Relaxed crystal structures

WO2I2 (Imm2), relaxed in r2SCAN+rVV10:
{"group": "Imm2", "cell": {"a": 3.774, "b": 16.918, "c": 3.838}, "sites": [["W", "2a", 0, 0, 0.055], ["O", "2a", 0, 0, 0.5216], ["O", "2b", 0, 0.5, 0.5154], ["I", "4d", 0, 0.1588, 0.0081]]}

WI6 (R-3), relaxed in r2SCAN+rVV10:
{"group": "R-3", "cell": {"a": 6.866, "c": 18.659}, "sites": [["W", "3a", 0, 0, 0], ["I", "18f", 0.0024, 0.3224, 0.0828]]}

WOI4 (I4/m), relaxed in r2SCAN+rVV10:
{"group": "I4/m", "cell": {"a": 9.883, "c": 3.792}, "sites": [["W", "2a", 0, 0, 0], ["O", "2b", 0, 0, 0.5], ["I", "8h", 0.0735, 0.2626, 0]]}

WI4F2 (I4/m), relaxed in r2SCAN+rVV10:
{"group": "I4/m", "cell": {"a": 7.314, "c": 7.754}, "sites": [["W", "2a", 0, 0, 0], ["F", "4e", 0, 0, 0.2392], ["I", "8h", 0.3237, 0.175, 0]]}

WI4Cl2 (P-1), relaxed in r2SCAN+rVV10:
{"group": "P-1", "cell": {"a": 6.023, "b": 7.133, "c": 7.076, "alpha": 60.85, "beta": 62.43, "gamma": 65.35}, "sites": [["W", "1a", 0, 0, 0], ["I", "2i", 0.0017, 0.2217, 0.2172], ["I", "2i", 0.2889, -0.3721, 0.2319], ["Cl", "2i", -0.3685, -0.0972, 0.2857]]}

WI4F2 (C2/m), relaxed in r2SCAN+rVV10:
{"group": "C2/m", "cell": {"a": 5.653, "b": 13.218, "c": 5.63, "beta": 93.77}, "sites": [["W", "2a", 0, 0, 0], ["I", "8j", 0.2474, 0.144, 0.2438], ["F", "4i", -0.2239, 0, 0.2276]]}
